Relaxed surfaces of MoRu7 (P-6m2)

Miller indices refer to the conventional cell with roughly a = 5.5 Å, c = 4.3 Å. A slab's termination, or an adsorbate's site, needn't be the most stable one. Unless it was free, the lattice is the bulk crystal's, which may come from another functional.

A (0001) slab (2 Mo and 14 Ru atoms), relaxed in r2SCAN with the first 8 atoms held:
16
Lattice="5.4359 0 0 -2.7179 4.7076 0 0 0 21.0189" pbc="T T F"
Ru 1.346 0.777 6.143
Ru 4.09 0.777 6.143
Ru 0 3.138 6.143
Ru 2.718 3.154 6.143
Mo 0 0 8.186
Ru -1.334 2.368 8.186
Ru 1.334 2.368 8.186
Ru 0 4.679 8.186
Ru 1.358 0.784 10.384
Ru 4.078 0.784 10.384
Ru 0 3.138 10.384
Ru 2.718 3.14 10.384
Mo 0 0 12.408
Ru -1.352 2.358 12.444
Ru 1.352 2.358 12.444
Ru 0 4.7 12.444

A (0001) slab (2 Mo and 14 Ru atoms), relaxed in r2SCAN with the first 8 atoms held:
16
Lattice="5.4359 0 0 -2.7179 4.7076 0 0 0 21.0189" pbc="T T F"
Ru -1.352 2.358 6.112
Ru 1.352 2.358 6.112
Ru 0 4.699 6.112
Mo 0 0 6.162
Ru 1.378 0.795 8.186
Ru 4.058 0.795 8.186
Ru 0 3.138 8.186
Ru 2.718 3.117 8.186
Mo 0 0 10.404
Ru -1.335 2.367 10.377
Ru 1.335 2.367 10.377
Ru 0 4.68 10.377
Ru 1.348 0.778 12.421
Ru 4.088 0.778 12.421
Ru 0 3.138 12.414
Ru 2.718 3.151 12.421

A (0001) slab with H2O added as an adsorbate (2 H, 6 Mo, 1 O and 42 Ru atoms), relaxed in r2SCAN with the first 24 atoms held:
51
Lattice="0 9.4152 0 -8.1538 4.7076 0 0 0 21.0189" pbc="T T F"
Ru -1.346 0.777 6.143
Ru -5.436 3.138 6.143
Ru 0 3.138 6.143
Ru -2.718 3.154 6.143
Ru -6.808 5.484 6.143
Ru -4.063 5.484 6.143
Ru -1.372 5.484 6.143
Ru -2.718 7.846 6.143
Ru -5.436 7.862 6.143
Ru 0 7.862 6.143
Ru -6.781 10.192 6.143
Ru -4.09 10.192 6.143
Mo 0 0 8.186
Ru -4.102 2.368 8.186
Ru -1.334 2.368 8.186
Ru -5.436 4.679 8.186
Mo -2.718 4.708 8.186
Ru 0 4.679 8.186
Ru -6.82 7.076 8.186
Ru -4.052 7.076 8.186
Ru -1.384 7.076 8.186
Mo -5.436 9.415 8.186
Ru -2.718 9.387 8.186
Ru -6.77 11.783 8.186
Ru -1.354 0.782 10.381
Ru -2.717 3.142 10.374
Ru -0.002 3.135 10.38
Ru -6.802 5.488 10.386
Ru -4.075 5.49 10.373
Ru -1.362 5.493 10.377
Ru -5.437 7.849 10.372
Ru -2.717 7.847 10.381
Ru 0 7.851 10.382
Ru -6.791 10.199 10.374
Ru -4.078 10.197 10.377
Ru -5.439 12.554 10.38
Ru -4.087 2.362 12.446
Ru -1.36 2.374 12.438
Ru -5.417 4.699 12.439
Mo -2.719 4.705 12.413
Ru -1.373 7.048 12.439
Ru -6.792 7.083 12.437
Ru -4.072 7.064 12.443
Ru -8.152 9.402 12.446
Mo -5.438 9.416 12.413
Ru -2.737 9.41 12.438
Ru -6.776 11.758 12.437
Mo 0.001 0.001 12.457
O -8.123 4.733 14.76
H -7.263 4.36 15.005
H -8.086 5.671 15.001

A (0001) slab with H2O added as an adsorbate (2 H, 6 Mo, 1 O and 42 Ru atoms), relaxed in r2SCAN with the first 24 atoms held:
51
Lattice="0 9.4152 0 -8.1538 4.7076 0 0 0 21.0189" pbc="T T F"
Ru -1.346 0.777 6.143
Ru -5.436 3.138 6.143
Ru 0 3.138 6.143
Ru -2.718 3.154 6.143
Ru -6.808 5.484 6.143
Ru -4.063 5.484 6.143
Ru -1.372 5.484 6.143
Ru -2.718 7.846 6.143
Ru -5.436 7.862 6.143
Ru 0 7.862 6.143
Ru -6.781 10.192 6.143
Ru -4.09 10.192 6.143
Mo 0 0 8.186
Ru -4.102 2.368 8.186
Ru -1.334 2.368 8.186
Ru -5.436 4.679 8.186
Mo -2.718 4.708 8.186
Ru 0 4.679 8.186
Ru -6.82 7.076 8.186
Ru -4.052 7.076 8.186
Ru -1.384 7.076 8.186
Mo -5.436 9.415 8.186
Ru -2.718 9.387 8.186
Ru -6.77 11.783 8.186
Ru -1.358 0.784 10.381
Ru -2.719 3.141 10.368
Ru 0 3.135 10.393
Ru -6.796 5.491 10.379
Ru -4.075 5.491 10.379
Ru -1.356 5.49 10.382
Ru -5.434 7.846 10.365
Ru -2.717 7.841 10.386
Ru -0.001 7.845 10.373
Ru -6.801 10.197 10.385
Ru -4.079 10.2 10.378
Ru -5.438 12.547 10.384
Ru -1.351 2.322 12.438
Mo -8.149 4.706 12.413
Ru -5.435 4.693 12.445
Mo -2.733 4.713 12.399
Ru -6.797 7.035 12.436
Ru -4.077 7.069 12.45
Ru -1.374 7.086 12.44
Mo -5.421 9.421 12.397
Ru -2.726 9.401 12.444
Ru -6.774 11.792 12.441
Ru -4.083 11.771 12.449
Ru -0.005 4.694 12.492
O -0.085 4.657 14.783
H -7.713 8.588 15.02
H -7.716 10.137 15.042

A (0001) slab with NH3 added as an adsorbate (3 H, 6 Mo, 1 N and 42 Ru atoms), relaxed in r2SCAN with the first 24 atoms held:
52
Lattice="0 9.4152 0 -8.1538 4.7076 0 0 0 21.0189" pbc="T T F"
Ru -1.346 0.777 6.143
Ru -5.436 3.138 6.143
Ru 0 3.138 6.143
Ru -2.718 3.154 6.143
Ru -6.808 5.484 6.143
Ru -4.063 5.484 6.143
Ru -1.372 5.484 6.143
Ru -2.718 7.846 6.143
Ru -5.436 7.862 6.143
Ru 0 7.862 6.143
Ru -6.781 10.192 6.143
Ru -4.09 10.192 6.143
Mo 0 0 8.186
Ru -4.102 2.368 8.186
Ru -1.334 2.368 8.186
Ru -5.436 4.679 8.186
Mo -2.718 4.708 8.186
Ru 0 4.679 8.186
Ru -6.82 7.076 8.186
Ru -4.052 7.076 8.186
Ru -1.384 7.076 8.186
Mo -5.436 9.415 8.186
Ru -2.718 9.387 8.186
Ru -6.77 11.783 8.186
Ru -1.353 0.781 10.381
Ru -5.438 3.14 10.379
Ru -2.716 3.142 10.373
Ru 0 3.135 10.379
Ru -6.801 5.489 10.381
Ru -4.075 5.489 10.373
Ru -1.363 5.492 10.373
Ru -5.438 7.849 10.373
Ru -2.716 7.847 10.379
Ru 0 7.853 10.381
Ru -6.791 10.2 10.373
Ru -4.079 10.196 10.373
Ru -4.087 2.359 12.444
Ru -1.365 2.378 12.433
Ru -5.412 4.7 12.433
Mo -2.718 4.707 12.415
Ru 0 4.697 12.444
Ru -1.377 7.044 12.434
Ru -6.79 7.085 12.433
Ru -4.068 7.066 12.444
Mo -5.436 9.415 12.415
Ru -2.742 9.408 12.435
Ru -6.777 11.753 12.434
Mo 0.001 0.001 12.477
N -8.134 4.72 14.763
H -0.028 0.967 15.11
H -7.276 4.298 15.109
H -0.769 8.909 15.136

A (0001) slab with NH3 added as an adsorbate (3 H, 6 Mo, 1 N and 42 Ru atoms), relaxed in r2SCAN with the first 24 atoms held:
52
Lattice="0 9.4152 0 -8.1538 4.7076 0 0 0 21.0189" pbc="T T F"
Ru -1.346 0.777 6.143
Ru -5.436 3.138 6.143
Ru 0 3.138 6.143
Ru -2.718 3.154 6.143
Ru -6.808 5.484 6.143
Ru -4.063 5.484 6.143
Ru -1.372 5.484 6.143
Ru -2.718 7.846 6.143
Ru -5.436 7.862 6.143
Ru 0 7.862 6.143
Ru -6.781 10.192 6.143
Ru -4.09 10.192 6.143
Mo 0 0 8.186
Ru -4.102 2.368 8.186
Ru -1.334 2.368 8.186
Ru -5.436 4.679 8.186
Mo -2.718 4.708 8.186
Ru 0 4.679 8.186
Ru -6.82 7.076 8.186
Ru -4.052 7.076 8.186
Ru -1.384 7.076 8.186
Mo -5.436 9.415 8.186
Ru -2.718 9.387 8.186
Ru -6.77 11.783 8.186
Ru -1.361 0.785 10.376
Ru -5.434 3.139 10.397
Ru -2.718 3.138 10.381
Ru -6.795 5.492 10.365
Ru -4.077 5.492 10.381
Ru -1.358 5.493 10.372
Ru -5.436 7.844 10.376
Ru -2.713 7.846 10.387
Ru -8.151 7.85 10.387
Ru -6.798 10.208 10.38
Ru -4.077 10.199 10.365
Ru -8.148 12.547 10.38
Mo -0.012 0.012 12.39
Ru -4.053 2.371 12.437
Ru -1.343 2.356 12.447
Ru -5.409 4.72 12.437
Mo -2.717 4.708 12.412
Ru -0.013 4.676 12.44
Ru -4.066 7.074 12.447
Ru -1.393 7.066 12.44
Mo -5.432 9.399 12.39
Ru -6.801 7.063 12.452
Ru -2.72 9.409 12.452
Ru -6.78 11.777 12.53
N -6.781 11.777 14.749
H -6.786 10.828 15.108
H -7.605 12.247 15.108
H -5.957 12.253 15.101

A (0001) slab with NH3 added as an adsorbate (3 H, 6 Mo, 1 N and 42 Ru atoms), relaxed in r2SCAN with the first 24 atoms held:
52
Lattice="0 9.4152 0 -8.1538 4.7076 0 0 0 21.0189" pbc="T T F"
Ru -4.084 2.358 6.112
Ru -1.352 2.358 6.112
Ru -5.436 4.699 6.112
Ru 0 4.699 6.112
Ru -6.802 7.066 6.112
Ru -4.07 7.066 6.112
Ru -1.366 7.066 6.112
Ru -2.718 9.407 6.112
Ru -6.788 11.773 6.112
Mo 0 0 6.162
Mo -2.718 4.708 6.162
Mo -5.436 9.415 6.162
Ru -1.378 0.795 8.186
Ru -5.436 3.138 8.186
Ru -2.718 3.117 8.186
Ru 0 3.138 8.186
Ru -6.776 5.503 8.186
Ru -4.095 5.503 8.186
Ru -1.34 5.503 8.186
Ru -5.436 7.825 8.186
Ru -2.718 7.846 8.186
Ru 0 7.825 8.186
Ru -6.813 10.211 8.186
Ru -4.058 10.211 8.186
Ru -4.094 2.366 10.373
Ru -1.34 2.364 10.374
Ru -5.437 4.686 10.373
Mo -2.72 4.709 10.39
Ru 0 4.686 10.374
Ru -6.813 7.072 10.373
Ru -4.059 7.073 10.373
Ru -1.378 7.071 10.373
Mo -5.434 9.417 10.389
Ru -2.716 9.394 10.373
Mo 0 9.413 10.389
Ru -6.775 11.778 10.373
Ru -5.435 3.138 12.416
Ru -2.741 3.15 12.411
Ru -6.793 5.465 12.411
Ru -4.063 5.484 12.425
Ru -1.381 5.507 12.411
Ru -2.717 7.846 12.416
Ru -5.411 7.858 12.41
Ru 0 7.861 12.425
Ru -6.772 10.214 12.411
Ru -4.09 10.192 12.425
Ru -1.361 10.172 12.41
Ru -8.153 7.846 12.479
N -8.136 7.846 14.701
H -7.272 7.446 15.05
H -0.757 2.591 15.063
H -0.065 4.085 15.057
